Relaxed surfaces of Ba2NbVC2N2 (Pmma)

Miller indices refer to the conventional cell with roughly a = 5.7 Å, b = 5.7 Å, c = 8.0 Å. A slab's termination, or an adsorbate's site, needn't be the most stable one. Unless it was free, the lattice is the bulk crystal's, which may come from another functional.

A (001) slab with Ba2N2NbV beyond the crystal's formula (16 Ba, 14 C, 16 N, 8 Nb and 8 V atoms), relaxed in r2SCAN:
62
Lattice="8.1116 0 0 0.0401 8.1115 0 0 0 29.1814" pbc="T T F"
Ba 3.039 3.019 7.735
Ba 7.098 7.069 7.737
Ba 7.087 3.024 7.839
Ba 3.051 7.045 7.8
N 0.957 0.985 7.996
N 5.076 0.988 8.123
N 5.103 5.043 8.093
N 0.999 5.043 8.266
V 4.95 0.98 9.844
Nb 1.073 0.981 9.856
Nb 5.078 5.052 9.948
V 1.042 5.05 9.973
C 3.076 0.963 10.318
C 5.232 2.876 10.55
C 3.015 5.095 10.535
C 1.043 7.079 10.548
C 5.134 7.194 10.53
C 0.906 2.993 10.566
C 7.152 5.015 10.777
Nb 3.049 3.034 11.127
V 3.068 7.07 11.102
V 7.122 3.15 11.24
Nb 7.142 7.009 11.219
N 3.07 7.104 12.834
N 3.05 3.018 13.013
N 7.123 3.023 12.989
N 7.148 7.127 13.112
Ba 1.034 1.019 13.226
Ba 5.068 1.014 13.173
Ba 1.062 5.063 13.207
Ba 5.082 5.062 13.25
Ba 7.146 7.105 15.931
Ba 3.042 3.037 15.955
Ba 7.12 3.042 16.009
Ba 3.054 7.104 15.975
N 5.079 5.04 16.069
N 1.025 1.038 16.169
N 5.065 1.033 16.192
N 1.045 5.063 16.347
V 5.065 0.906 17.941
Nb 5.086 5.159 17.963
Nb 1.027 1.021 18.055
V 1.048 5.097 18.079
C 5.075 7.152 18.405
C 3.17 1.063 18.616
C 6.955 1.18 18.632
C 3.073 5.089 18.634
C 1.101 7.073 18.647
C 7.094 4.973 18.651
C 1 3.092 18.864
V 3.074 7.117 19.209
Nb 7.15 7.115 19.233
Nb 3.003 3.075 19.325
V 7.238 3.075 19.337
N 3.117 7.124 20.916
N 7.112 3.067 21.058
N 7.125 7.124 21.088
N 3.119 3.071 21.185
Ba 5.101 1.032 21.342
Ba 1.037 1.037 21.446
Ba 1.065 5.122 21.381
Ba 5.129 5.098 21.444

A (001) slab (8 Ba, 8 C, 8 N, 4 Nb and 4 V atoms), relaxed in r2SCAN:
32
Lattice="5.7216 0 0 0 5.7499 0 0 0 29.1814" pbc="T T F"
Ba 2.861 1.437 7.935
Ba 0 4.312 7.866
N 0 1.437 8.064
N 2.861 4.312 8.229
Nb 0 1.437 9.933
V 2.861 4.312 9.949
C 1.498 -0.001 10.571
C 4.224 -0.001 10.571
C 1.498 2.876 10.571
C 4.224 2.876 10.571
V 2.861 1.437 11.191
Nb 0 4.312 11.203
N 2.861 1.437 12.927
N 0 4.312 13.093
Ba 0 1.437 13.234
Ba 2.861 4.312 13.187
Ba 0 4.312 15.947
Ba 2.861 1.437 15.994
N 0 1.437 16.088
N 2.861 4.312 16.254
Nb 0 1.437 17.979
V 2.861 4.312 17.99
C 1.498 0.001 18.61
C 4.224 0.001 18.61
C 1.498 2.874 18.61
C 4.224 2.874 18.61
V 2.861 1.437 19.233
Nb 0 4.312 19.248
N 2.861 1.437 20.953
N 0 4.312 21.118
Ba 2.861 4.312 21.246
Ba 0 1.437 21.315

A (001) slab with Ba2N2NbV beyond the crystal's formula (8 Ba, 6 C, 8 N, 4 Nb and 4 V atoms), relaxed in r2SCAN:
30
Lattice="5.7216 0 0 0 5.7499 0 0 0 29.1814" pbc="T T F"
Ba 5.718 4.163 7.771
Ba 2.86 1.288 7.869
N 5.711 1.284 8.084
N 2.868 4.192 8.181
Nb 0.057 1.368 9.938
V 2.811 4.134 9.904
C 1.492 2.8 10.554
C 4.258 2.805 10.552
C 1.636 5.678 10.551
V 2.8 1.476 11.197
Nb 0.07 4.222 11.161
N 2.864 1.416 12.942
N 0.002 4.313 13.041
Ba 2.873 4.308 13.19
Ba 0.006 1.435 13.253
Ba 5.716 4.315 15.928
Ba 2.849 1.442 15.991
N 5.719 1.437 16.14
N 2.857 4.334 16.239
Nb 5.652 1.528 18.02
V 2.921 4.274 17.984
C 4.085 0.072 18.63
C 1.464 2.945 18.629
C 4.229 2.95 18.627
Nb 5.665 4.382 19.243
V 2.911 1.616 19.277
N 2.854 1.558 21
N 0.011 4.466 21.098
Ba 2.862 4.462 21.312
Ba 0.004 1.587 21.411
